Relaxed structures from a DFT study of a neutral Si atom on Al's site in clean AlN(11-20)

They can include metastable forms, forms that only their symmetry keeps from distorting, and reference structures, such as a clean host or a free molecule. Many lattices were held, and may come from another functional. Learned potentials proposed many of the starting structures, and made any amorphous part.

A slab (63 Al, 16 H, 64 N and 1 Si atoms, net moment 1 μB), relaxed in r2SCAN+rVV10 with the first 32 atoms held:
144
Lattice="10.7519 0 0 0 9.9456 0 0 0 25" pbc="T T F"
H 1.041 1.994 6
H 6.417 1.994 6
H 4.335 4.48 6
H 9.71 4.48 6
H 1.041 6.966 6
H 6.417 6.966 6
H 4.335 9.453 6
H 9.71 9.453 6
H 4.064 2.213 6.469
H 9.44 2.213 6.469
H 1.312 4.699 6.469
H 6.688 4.699 6.469
H 4.064 7.186 6.469
H 9.44 7.186 6.469
H 1.312 9.672 6.469
H 6.688 9.672 6.469
Al 3.584 0 7.3
Al 8.96 0 7.3
N 3.584 1.898 7.3
N 8.96 1.898 7.3
Al 1.792 2.486 7.3
Al 7.168 2.486 7.3
N 1.792 4.385 7.3
N 7.168 4.385 7.3
Al 3.584 4.973 7.3
Al 8.96 4.973 7.3
N 3.584 6.871 7.3
N 8.96 6.871 7.3
Al 1.792 7.459 7.3
Al 7.168 7.459 7.3
N 1.792 9.357 7.3
N 7.168 9.357 7.3
Al 0.872 0.026 8.841
Al 6.248 0.027 8.841
Al 4.505 2.513 8.841
Al 9.88 2.513 8.842
Al 0.871 4.999 8.841
Al 6.248 4.999 8.842
Al 4.505 7.486 8.839
Al 9.88 7.486 8.841
N 0.91 1.914 8.864
N 6.287 1.915 8.865
N 4.466 4.4 8.862
N 9.841 4.401 8.864
N 0.91 6.887 8.863
N 6.286 6.887 8.862
N 4.466 9.374 8.864
N 9.841 9.374 8.864
Al 3.577 0.022 10.404
Al 8.953 0.022 10.405
N 3.59 1.918 10.388
N 8.967 1.918 10.389
Al 1.799 2.508 10.405
Al 7.176 2.508 10.406
N 1.785 4.405 10.387
N 7.162 4.404 10.389
Al 3.577 4.995 10.401
Al 8.952 4.994 10.406
N 3.589 6.891 10.383
N 8.966 6.891 10.386
Al 1.799 7.481 10.403
Al 7.175 7.481 10.401
N 1.786 9.378 10.387
N 7.162 9.378 10.387
Al 0.893 0.021 11.944
Al 6.269 0.023 11.944
Al 4.484 2.508 11.944
Al 9.86 2.508 11.946
N 4.478 4.405 11.946
Al 0.891 4.994 11.943
Al 6.27 4.993 11.947
N 0.898 6.891 11.949
N 6.274 6.891 11.945
Al 4.483 7.482 11.937
Al 9.859 7.48 11.942
N 0.9 1.919 11.953
N 6.276 1.92 11.955
N 9.852 4.405 11.954
N 4.478 9.379 11.951
N 9.853 9.378 11.952
Al 3.581 0.021 13.503
Al 8.959 0.021 13.506
N 3.586 1.917 13.496
N 8.964 1.917 13.499
Al 1.795 2.507 13.506
Al 7.173 2.508 13.509
N 1.789 4.404 13.495
N 7.167 4.404 13.504
Al 3.58 4.993 13.493
Al 8.957 4.992 13.509
N 3.582 6.891 13.484
N 8.961 6.89 13.493
Al 1.791 7.479 13.5
Al 7.171 7.48 13.493
N 1.79 9.377 13.495
N 7.168 9.378 13.495
Al 0.892 0.022 15.039
Al 6.271 0.019 15.041
Al 4.49 2.502 15.037
Al 9.862 2.504 15.044
N 4.474 4.399 15.031
Al 0.893 4.988 15.042
Al 6.258 4.996 15.047
N 0.9 6.89 15.05
N 6.276 6.891 15.032
Al 4.485 7.486 15.02
Al 9.859 7.477 15.036
N 0.909 1.922 15.06
N 6.289 1.922 15.064
N 9.842 4.404 15.063
N 4.472 9.385 15.054
N 9.847 9.379 15.058
N 3.596 1.909 16.624
N 8.96 1.903 16.614
N 1.821 4.39 16.61
N 7.136 4.416 16.645
Al 3.603 4.993 16.61
N 3.571 6.875 16.571
N 8.96 6.87 16.606
Al 7.177 7.441 16.616
Al 1.8 7.47 16.637
N 7.168 9.336 16.608
N 1.796 9.365 16.605
Al 3.577 0.005 16.657
Al 8.944 0.002 16.654
Al 1.812 2.493 16.656
Al 7.184 2.497 16.666
Al 8.946 4.977 16.666
Al 4.623 7.527 17.931
Al 0.738 0.102 17.968
Al 6.11 0.086 17.961
Al 4.676 2.611 17.959
Al 10.021 2.592 17.976
Al 0.753 5.083 17.958
N 6.229 6.745 18.042
Al 10.017 7.56 17.966
N 6.275 1.843 18.13
N 0.903 1.868 18.141
N 4.6 4.402 18.052
N 9.881 4.359 18.127
Si 6.226 5.027 18.12
N 0.905 6.851 18.13
N 4.488 9.291 18.133
N 9.856 9.327 18.138

A slab (63 Al, 16 H, 64 N and 1 Si atoms, net moment 1 μB), relaxed in r2SCAN+rVV10 with the first 32 atoms held:
144
Lattice="10.7519 0 0 0 9.9456 0 0 0 25" pbc="T T F"
H 1.041 1.994 6
H 6.417 1.994 6
H 4.335 4.48 6
H 9.71 4.48 6
H 1.041 6.966 6
H 6.417 6.966 6
H 4.335 9.453 6
H 9.71 9.453 6
H 4.064 2.213 6.469
H 9.44 2.213 6.469
H 1.312 4.699 6.469
H 6.688 4.699 6.469
H 4.064 7.186 6.469
H 9.44 7.186 6.469
H 1.312 9.672 6.469
H 6.688 9.672 6.469
Al 3.584 0 7.3
Al 8.96 0 7.3
N 3.584 1.898 7.3
N 8.96 1.898 7.3
Al 1.792 2.486 7.3
Al 7.168 2.486 7.3
N 1.792 4.385 7.3
N 7.168 4.385 7.3
Al 3.584 4.973 7.3
Al 8.96 4.973 7.3
N 3.584 6.871 7.3
N 8.96 6.871 7.3
Al 1.792 7.459 7.3
Al 7.168 7.459 7.3
N 1.792 9.357 7.3
N 7.168 9.357 7.3
Al 0.873 0.026 8.842
Al 6.247 0.026 8.841
Al 4.503 2.512 8.843
Al 9.881 2.512 8.84
Al 0.872 4.999 8.841
Al 6.247 4.999 8.84
Al 4.504 7.486 8.841
Al 9.881 7.485 8.839
N 0.911 1.914 8.865
N 6.286 1.914 8.866
N 4.465 4.4 8.863
N 9.842 4.4 8.862
N 0.911 6.887 8.864
N 6.286 6.887 8.863
N 4.465 9.374 8.864
N 9.842 9.373 8.863
Al 3.576 0.021 10.406
Al 8.954 0.021 10.403
N 3.592 1.918 10.392
N 8.966 1.917 10.386
Al 1.801 2.507 10.406
Al 7.175 2.507 10.406
N 1.786 4.403 10.387
N 7.162 4.403 10.385
Al 3.576 4.994 10.404
Al 8.953 4.994 10.401
N 3.59 6.89 10.387
N 8.966 6.89 10.384
Al 1.8 7.48 10.405
Al 7.175 7.481 10.402
N 1.786 9.377 10.388
N 7.162 9.378 10.387
Al 0.896 0.019 11.948
Al 6.265 0.017 11.942
Al 9.865 2.506 11.937
N 4.477 4.404 11.949
N 9.854 4.403 11.946
Al 0.895 4.991 11.945
Al 6.265 4.995 11.936
N 6.274 6.891 11.948
Al 4.48 7.479 11.945
Al 9.862 7.479 11.938
N 9.855 9.376 11.949
N 0.904 1.916 11.954
N 6.273 1.915 11.96
Al 4.48 2.507 11.954
N 0.9 6.889 11.951
N 4.475 9.376 11.953
Al 3.584 0.018 13.512
Al 8.96 0.015 13.499
N 3.6 1.914 13.512
N 8.958 1.911 13.483
Al 1.799 2.498 13.515
Al 7.18 2.511 13.491
N 1.79 4.396 13.494
N 7.168 4.4 13.485
Al 3.58 4.986 13.505
Al 8.959 4.995 13.494
N 3.586 6.885 13.494
N 8.961 6.891 13.487
Al 1.796 7.475 13.508
Al 7.168 7.474 13.501
N 1.792 9.373 13.5
N 7.165 9.377 13.495
Al 9.856 2.505 15.015
N 4.468 4.391 15.046
N 9.846 4.395 15.04
Al 0.896 4.982 15.043
Al 6.247 4.977 15.015
N 6.282 6.87 15.047
Al 4.479 7.468 15.046
Al 9.864 7.472 15.031
Al 6.266 9.94 15.041
Al 0.896 0.01 15.05
N 0.887 1.909 15.055
N 6.325 1.938 15.101
Al 4.462 2.499 15.098
N 0.904 6.884 15.053
N 4.476 9.374 15.055
N 9.844 9.379 15.054
N 3.575 1.888 16.623
N 8.833 1.925 16.575
Si 7.139 2.488 16.605
N 7.172 4.271 16.57
N 1.783 4.372 16.609
Al 8.95 4.961 16.626
N 8.952 6.847 16.581
N 3.583 6.853 16.603
Al 7.182 7.449 16.638
N 1.79 9.341 16.62
N 7.168 9.338 16.59
Al 8.929 9.933 16.637
Al 3.573 0.005 16.675
Al 1.802 2.472 16.662
Al 3.579 4.947 16.663
Al 1.807 7.445 16.66
Al 6.121 0.122 17.937
Al 0.717 0.082 17.971
N 6.304 1.912 17.968
Al 9.944 2.587 17.958
Al 6.111 5.012 17.955
Al 0.729 5.053 17.974
Al 4.674 7.508 17.961
Al 9.993 7.541 17.958
N 0.803 1.851 18.086
N 4.488 4.347 18.119
N 9.826 4.353 18.124
N 0.874 6.824 18.132
N 6.314 6.777 18.106
N 4.531 9.279 18.108
N 9.827 9.312 18.119
Al 4.491 2.517 18.256

A slab (63 Al, 16 H, 64 N and 1 Si atoms, net moment 1 μB), relaxed in r2SCAN+rVV10 with the first 32 atoms held:
144
Lattice="10.7519 0 0 0 9.9456 0 0 0 25" pbc="T T F"
H 1.041 1.994 6
H 6.417 1.994 6
H 4.335 4.48 6
H 9.71 4.48 6
H 1.041 6.966 6
H 6.417 6.966 6
H 4.335 9.453 6
H 9.71 9.453 6
H 4.064 2.213 6.469
H 9.44 2.213 6.469
H 1.312 4.699 6.469
H 6.688 4.699 6.469
H 4.064 7.186 6.469
H 9.44 7.186 6.469
H 1.312 9.672 6.469
H 6.688 9.672 6.469
Al 3.584 0 7.3
Al 8.96 0 7.3
N 3.584 1.898 7.3
N 8.96 1.898 7.3
Al 1.792 2.486 7.3
Al 7.168 2.486 7.3
N 1.792 4.385 7.3
N 7.168 4.385 7.3
Al 3.584 4.973 7.3
Al 8.96 4.973 7.3
N 3.584 6.871 7.3
N 8.96 6.871 7.3
Al 1.792 7.459 7.3
Al 7.168 7.459 7.3
N 1.792 9.357 7.3
N 7.168 9.357 7.3
Al 0.872 0.026 8.842
Al 6.247 0.026 8.841
Al 4.504 2.513 8.841
Al 9.88 2.512 8.841
Al 0.872 4.999 8.841
Al 6.247 4.999 8.84
Al 4.504 7.485 8.841
Al 9.881 7.486 8.84
N 0.911 1.914 8.864
N 6.286 1.914 8.866
N 4.465 4.4 8.864
N 9.842 4.4 8.862
N 0.911 6.887 8.864
N 6.286 6.887 8.863
N 4.465 9.373 8.864
N 9.841 9.374 8.863
Al 3.575 0.021 10.405
Al 8.954 0.022 10.404
N 3.591 1.918 10.389
N 8.966 1.918 10.387
Al 1.799 2.508 10.405
Al 7.175 2.507 10.406
N 1.786 4.404 10.386
N 7.161 4.403 10.386
Al 3.575 4.994 10.404
Al 8.953 4.994 10.402
N 3.59 6.89 10.387
N 8.965 6.891 10.384
Al 1.799 7.48 10.405
Al 7.176 7.481 10.403
N 1.786 9.377 10.388
N 7.161 9.378 10.387
Al 0.893 0.02 11.947
Al 6.266 0.018 11.942
Al 4.48 2.508 11.945
Al 9.863 2.507 11.944
N 9.854 4.404 11.945
Al 0.893 4.993 11.944
Al 6.266 4.995 11.938
N 6.274 6.892 11.949
Al 4.481 7.479 11.944
Al 9.861 7.48 11.941
N 9.853 9.377 11.949
N 0.902 1.916 11.95
N 6.271 1.916 11.961
N 4.476 4.405 11.953
N 0.9 6.89 11.951
N 4.475 9.377 11.953
Al 3.579 0.015 13.507
Al 8.962 0.02 13.503
N 3.589 1.914 13.499
N 8.962 1.915 13.489
Al 1.784 2.502 13.512
Al 7.188 2.511 13.49
N 1.79 4.4 13.493
N 7.167 4.4 13.488
Al 3.576 4.992 13.505
Al 8.962 4.992 13.498
N 3.585 6.889 13.497
N 8.96 6.889 13.487
Al 1.791 7.478 13.508
Al 7.172 7.475 13.501
N 1.79 9.375 13.499
N 7.164 9.378 13.494
Al 6.272 -0.001 15.039
N 0.881 1.91 15.049
Al 4.458 2.507 15.046
N 9.845 4.393 15.035
Al 0.888 4.987 15.042
Al 6.256 4.979 15.018
N 6.281 6.87 15.048
Al 4.485 7.473 15.041
Al 9.858 7.473 15.038
Al 0.887 0.013 15.05
N 6.314 1.943 15.098
Al 9.845 2.502 15.059
N 4.468 4.399 15.057
N 0.903 6.889 15.053
N 4.477 9.381 15.058
N 9.841 9.379 15.052
Al 8.938 0.007 16.648
N 3.544 1.892 16.594
N 8.829 1.925 16.577
Si 7.18 2.482 16.593
N 7.162 4.271 16.585
N 1.796 4.383 16.597
Al 8.974 4.933 16.642
N 8.948 6.829 16.578
N 3.59 6.879 16.612
Al 7.193 7.441 16.635
N 7.171 9.328 16.586
N 1.788 9.354 16.619
Al 1.735 2.49 16.664
Al 3.563 4.982 16.657
Al 1.797 7.459 16.662
Al 3.56 9.944 16.66
Al 6.151 0.093 17.935
N 6.277 1.89 17.936
Al 4.606 2.586 17.916
Al 0.699 0.111 17.974
Al 0.723 5.046 17.964
Al 6.131 5.03 17.979
Al 10.009 7.508 17.956
Al 4.659 7.559 17.966
N 0.807 1.877 18.106
N 4.485 4.341 18.135
N 9.842 4.365 18.123
N 0.904 6.817 18.136
N 6.281 6.798 18.104
N 4.517 9.339 18.139
N 9.842 9.274 18.092
Al 9.828 2.538 18.324

A slab (63 Al, 16 H, 64 N and 1 Si atoms, net moment 1 μB), relaxed in r2SCAN+rVV10 with the first 32 atoms held:
144
Lattice="10.7519 0 0 0 9.9456 0 0 0 25" pbc="T T F"
H 1.041 1.994 6
H 6.417 1.994 6
H 4.335 4.48 6
H 9.71 4.48 6
H 1.041 6.966 6
H 6.417 6.966 6
H 4.335 9.453 6
H 9.71 9.453 6
H 4.064 2.213 6.469
H 9.44 2.213 6.469
H 1.312 4.699 6.469
H 6.688 4.699 6.469
H 4.064 7.186 6.469
H 9.44 7.186 6.469
H 1.312 9.672 6.469
H 6.688 9.672 6.469
Al 3.584 0 7.3
Al 8.96 0 7.3
N 3.584 1.898 7.3
N 8.96 1.898 7.3
Al 1.792 2.486 7.3
Al 7.168 2.486 7.3
N 1.792 4.385 7.3
N 7.168 4.385 7.3
Al 3.584 4.973 7.3
Al 8.96 4.973 7.3
N 3.584 6.871 7.3
N 8.96 6.871 7.3
Al 1.792 7.459 7.3
Al 7.168 7.459 7.3
N 1.792 9.357 7.3
N 7.168 9.357 7.3
Al 0.871 0.026 8.841
Al 6.247 0.027 8.841
Al 4.504 2.512 8.841
Al 9.881 2.512 8.841
Al 0.87 4.999 8.841
Al 6.249 4.997 8.845
Al 4.504 7.485 8.84
Al 9.881 7.486 8.84
N 0.91 1.914 8.863
N 6.287 1.916 8.865
N 4.466 4.4 8.864
N 9.839 4.4 8.865
N 0.91 6.886 8.862
N 6.287 6.885 8.863
N 4.466 9.373 8.863
N 9.841 9.373 8.863
Al 3.575 0.021 10.403
Al 8.954 0.021 10.404
N 3.59 1.917 10.387
N 8.967 1.917 10.385
Al 1.798 2.507 10.405
Al 7.178 2.504 10.406
N 1.782 4.403 10.388
N 7.163 4.403 10.403
Al 3.572 4.994 10.401
Al 8.954 4.995 10.407
N 3.589 6.89 10.384
N 8.966 6.89 10.386
Al 1.797 7.48 10.404
Al 7.176 7.481 10.401
N 1.785 9.376 10.385
N 7.162 9.378 10.387
Al 0.893 0.02 11.944
Al 6.269 0.016 11.946
Al 4.483 2.501 11.944
Al 9.858 2.502 11.945
N 4.477 4.398 11.944
Al 6.253 4.997 11.943
N 0.898 6.886 11.948
N 6.271 6.886 11.944
Al 4.481 7.483 11.939
Al 9.86 7.478 11.943
N 4.478 9.379 11.947
N 9.852 9.376 11.949
N 0.899 1.919 11.951
N 6.279 1.921 11.954
N 9.841 4.401 11.959
Al 0.894 4.989 11.951
Al 3.586 0.013 13.507
Al 8.954 0.012 13.505
N 3.593 1.918 13.499
N 8.951 1.917 13.489
Al 1.797 2.499 13.509
Al 7.162 2.49 13.517
N 1.814 4.397 13.494
Al 3.597 4.993 13.494
Al 8.964 4.991 13.519
N 3.588 6.882 13.485
N 8.958 6.88 13.488
Al 1.794 7.476 13.502
Al 7.174 7.457 13.491
N 7.162 9.348 13.492
N 1.795 9.373 13.488
N 7.113 4.428 13.568
Al 0.89 0.012 15.036
Al 6.268 0.002 15.038
N 0.905 1.91 15.047
N 6.282 1.89 15.039
Al 4.504 2.482 15.046
Al 9.862 2.494 15.041
N 4.588 4.424 15.033
N 9.86 4.393 15.037
Al 0.904 4.984 15.038
N 6.277 6.768 15.028
N 0.903 6.884 15.04
Al 4.473 7.454 15.041
Al 9.861 7.471 15.038
N 4.481 9.348 15.044
N 9.847 9.37 15.042
Si 6.277 4.985 15.058
N 7.128 4.405 16.468
N 3.592 1.898 16.593
N 8.948 1.888 16.594
Al 1.812 2.484 16.648
Al 7.169 2.49 16.637
N 1.835 4.38 16.578
Al 8.935 4.963 16.628
N 3.578 6.86 16.586
N 8.957 6.854 16.587
Al 1.803 7.454 16.641
N 1.792 9.35 16.591
N 7.164 9.312 16.573
Al 3.571 9.942 16.65
Al 8.935 9.931 16.643
Al 3.624 4.978 16.684
Al 7.173 7.417 16.67
Al 0.758 5.06 17.94
Al 0.734 0.086 17.959
Al 6.104 0.053 17.951
Al 4.654 2.592 17.979
Al 10.004 2.574 17.964
Al 4.632 7.539 17.962
Al 10.003 7.534 17.968
N 6.266 1.818 18.084
N 0.89 1.855 18.12
N 9.878 4.341 18.077
N 4.512 4.354 18.132
N 0.895 6.829 18.118
N 6.254 6.843 18.114
N 4.456 9.31 18.13
N 9.853 9.307 18.118
Al 6.247 5.015 18.298

A slab (63 Al, 16 H, 64 N and 1 Si atoms, net moment 1 μB), relaxed in r2SCAN+rVV10 with the first 32 atoms held:
144
Lattice="10.7519 0 0 0 9.9456 0 0 0 25" pbc="T T F"
H 1.041 1.994 6
H 6.417 1.994 6
H 4.335 4.48 6
H 9.71 4.48 6
H 1.041 6.966 6
H 6.417 6.966 6
H 4.335 9.453 6
H 9.71 9.453 6
H 4.064 2.213 6.469
H 9.44 2.213 6.469
H 1.312 4.699 6.469
H 6.688 4.699 6.469
H 4.064 7.186 6.469
H 9.44 7.186 6.469
H 1.312 9.672 6.469
H 6.688 9.672 6.469
Al 3.584 0 7.3
Al 8.96 0 7.3
N 3.584 1.898 7.3
N 8.96 1.898 7.3
Al 1.792 2.486 7.3
Al 7.168 2.486 7.3
N 1.792 4.385 7.3
N 7.168 4.385 7.3
Al 3.584 4.973 7.3
Al 8.96 4.973 7.3
N 3.584 6.871 7.3
N 8.96 6.871 7.3
Al 1.792 7.459 7.3
Al 7.168 7.459 7.3
N 1.792 9.357 7.3
N 7.168 9.357 7.3
Al 0.873 0.023 8.842
Al 6.246 0.021 8.842
Al 4.502 2.512 8.843
Al 9.885 2.51 8.839
Al 0.873 4.997 8.841
Al 6.246 4.999 8.839
Al 4.503 7.483 8.841
Al 9.882 7.484 8.84
N 0.914 1.911 8.864
N 6.286 1.911 8.878
N 4.467 4.398 8.862
N 9.842 4.397 8.861
N 0.911 6.885 8.861
N 6.287 6.886 8.864
N 4.465 9.371 8.861
N 9.841 9.371 8.862
Al 3.578 0.01 10.406
Al 8.954 0.011 10.405
N 3.602 1.909 10.394
N 8.965 1.908 10.382
Al 1.798 2.498 10.411
Al 7.192 2.508 10.402
N 1.787 4.394 10.383
N 7.164 4.394 10.383
Al 3.574 4.989 10.403
Al 8.956 4.994 10.4
N 3.591 6.885 10.384
N 8.965 6.888 10.381
Al 1.798 7.475 10.406
Al 7.176 7.472 10.407
N 1.786 9.373 10.385
N 7.158 9.376 10.391
N 0.879 1.902 11.948
Al 9.849 2.499 11.937
N 4.48 4.387 11.943
N 9.849 4.387 11.938
Al 0.893 4.981 11.943
Al 6.262 4.968 11.932
N 0.894 6.878 11.941
N 6.28 6.857 11.95
Al 4.485 7.464 11.945
Al 9.856 7.465 11.948
N 4.488 9.369 11.944
Al 0.891 0.003 11.95
N 6.327 1.933 12.028
Al 4.473 2.5 11.958
N 9.845 9.371 11.952
Al 6.276 9.936 11.958
N 3.577 1.891 13.476
N 8.85 1.926 13.482
Al 1.781 2.485 13.506
Si 7.171 2.488 13.502
N 7.167 4.271 13.48
N 1.792 4.382 13.478
Al 3.577 4.976 13.504
Al 8.975 4.955 13.505
N 8.95 6.845 13.48
N 3.586 6.871 13.481
Al 7.173 7.448 13.505
Al 1.79 7.456 13.506
N 7.167 9.337 13.484
N 1.793 9.351 13.484
Al 3.578 9.938 13.507
Al 8.945 9.932 13.512
N 6.326 1.918 14.933
N 0.877 1.881 15.017
Al 4.47 2.479 15.021
N 4.478 4.37 15.029
N 9.845 4.365 15.028
Al 0.887 4.96 15.038
N 6.287 6.839 15.029
N 0.9 6.861 15.036
Al 4.492 7.449 15.034
Al 9.857 7.445 15.042
N 9.838 9.348 15.03
N 4.485 9.357 15.039
Al 0.883 9.929 15.043
Al 6.279 9.922 15.035
Al 9.848 2.476 15.102
Al 6.264 4.947 15.055
N 3.564 1.87 16.556
N 8.957 1.86 16.601
Al 1.755 2.457 16.645
N 1.803 4.348 16.567
N 7.17 4.349 16.588
Al 3.567 4.949 16.636
N 3.589 6.842 16.577
N 8.96 6.825 16.581
Al 1.806 7.433 16.647
Al 7.192 7.422 16.647
N 1.79 9.328 16.591
N 7.166 9.321 16.587
Al 3.562 9.922 16.648
Al 7.219 2.464 16.663
Al 8.968 4.926 16.656
Al 8.954 9.927 16.667
Al 4.592 2.563 17.936
Al 0.728 0.09 17.976
Al 6.111 0.062 17.96
N 6.21 1.831 18.044
Al 0.749 5.009 17.954
Al 6.125 5.029 17.975
Al 4.632 7.52 17.96
Al 10.037 7.475 17.962
N 0.877 1.854 18.116
N 4.475 4.333 18.114
N 9.87 4.335 18.108
N 0.934 6.78 18.122
N 6.268 6.801 18.115
N 9.879 9.238 18.094
N 4.476 9.287 18.12
Al 9.876 2.498 18.29

A slab (63 Al, 16 H, 64 N and 1 Si atoms, net moment 1 μB), relaxed in r2SCAN+rVV10 with the first 32 atoms held:
144
Lattice="10.7519 0 0 0 9.9456 0 0 0 25" pbc="T T F"
H 1.041 1.994 6
H 6.417 1.994 6
H 4.335 4.48 6
H 9.71 4.48 6
H 1.041 6.966 6
H 6.417 6.966 6
H 4.335 9.453 6
H 9.71 9.453 6
H 4.064 2.213 6.469
H 9.44 2.213 6.469
H 1.312 4.699 6.469
H 6.688 4.699 6.469
H 4.064 7.186 6.469
H 9.44 7.186 6.469
H 1.312 9.672 6.469
H 6.688 9.672 6.469
Al 3.584 0 7.3
Al 8.96 0 7.3
N 3.584 1.898 7.3
N 8.96 1.898 7.3
Al 1.792 2.486 7.3
Al 7.168 2.486 7.3
N 1.792 4.385 7.3
N 7.168 4.385 7.3
Al 3.584 4.973 7.3
Al 8.96 4.973 7.3
N 3.584 6.871 7.3
N 8.96 6.871 7.3
Al 1.792 7.459 7.3
Al 7.168 7.459 7.3
N 1.792 9.357 7.3
N 7.168 9.357 7.3
Al 0.873 0.023 8.841
Al 6.246 0.021 8.841
Al 4.502 2.512 8.843
Al 9.885 2.51 8.839
Al 0.873 4.996 8.842
Al 6.246 4.998 8.84
Al 4.503 7.483 8.841
Al 9.882 7.483 8.84
N 0.914 1.911 8.865
N 6.286 1.912 8.879
N 4.466 4.398 8.862
N 9.841 4.397 8.862
N 0.911 6.884 8.861
N 6.286 6.885 8.862
N 4.466 9.371 8.86
N 9.842 9.371 8.861
Al 3.578 0.01 10.405
Al 8.954 0.01 10.403
N 3.603 1.909 10.395
N 8.965 1.907 10.383
Al 1.799 2.499 10.412
Al 7.191 2.509 10.403
N 1.787 4.394 10.384
N 7.164 4.394 10.385
Al 3.575 4.989 10.404
Al 8.955 4.993 10.402
N 3.591 6.885 10.383
N 8.965 6.888 10.381
Al 1.799 7.474 10.405
Al 7.175 7.47 10.406
N 1.787 9.372 10.384
N 7.158 9.376 10.388
Al 0.892 0.003 11.947
Al 9.85 2.501 11.934
N 4.48 4.386 11.942
N 9.848 4.387 11.943
Al 0.894 4.981 11.945
Al 6.262 4.967 11.939
N 0.894 6.878 11.94
N 6.279 6.857 11.945
Al 4.486 7.462 11.945
Al 9.856 7.463 11.947
N 4.488 9.368 11.941
N 0.88 1.902 11.952
N 6.329 1.933 12.029
Al 4.474 2.501 11.96
N 9.847 9.37 11.95
Al 6.276 9.935 11.955
N 3.581 1.889 13.481
N 8.852 1.923 13.485
Al 1.788 2.487 13.506
Si 7.167 2.495 13.504
N 7.167 4.272 13.484
N 1.795 4.381 13.479
Al 3.584 4.975 13.508
Al 8.969 4.956 13.512
N 8.95 6.847 13.48
N 3.585 6.871 13.478
Al 7.168 7.443 13.503
Al 1.793 7.454 13.503
N 7.167 9.335 13.477
N 1.793 9.352 13.48
Al 3.582 9.937 13.505
Al 8.942 9.924 13.505
N 6.336 1.913 14.934
N 0.883 1.887 15.027
Al 4.48 2.481 15.028
N 4.481 4.365 15.026
N 9.851 4.37 15.039
Al 0.897 4.961 15.039
N 6.283 6.835 15.017
N 0.896 6.861 15.032
Al 4.493 7.442 15.036
Al 9.854 7.44 15.041
N 4.485 9.354 15.035
N 9.84 9.351 15.03
Al 0.886 9.932 15.03
Al 6.278 9.917 15.028
Al 9.85 2.485 15.065
Al 6.264 4.946 15.102
N 3.592 1.867 16.572
N 8.965 1.858 16.605
Al 1.812 2.463 16.641
N 1.817 4.356 16.576
N 7.178 4.353 16.6
N 3.574 6.838 16.565
N 8.962 6.837 16.59
Al 1.806 7.432 16.633
Al 7.167 7.4 16.646
N 1.789 9.328 16.575
N 7.171 9.309 16.563
Al 3.569 9.917 16.645
Al 7.202 2.488 16.668
Al 3.612 4.947 16.655
Al 8.94 4.941 16.668
Al 8.941 9.907 16.651
Al 6.091 0.003 17.942
Al 0.744 0.057 17.956
N 6.237 1.769 18.035
Al 4.644 2.582 17.96
Al 10.023 2.557 17.982
Al 0.779 5.047 17.953
Al 4.627 7.496 17.953
Al 10.006 7.511 17.973
N 0.905 1.824 18.114
N 4.505 4.343 18.117
N 9.909 4.323 18.102
N 0.906 6.819 18.117
N 6.26 6.828 18.103
N 4.441 9.268 18.121
N 9.861 9.285 18.118
Al 6.258 4.99 18.291
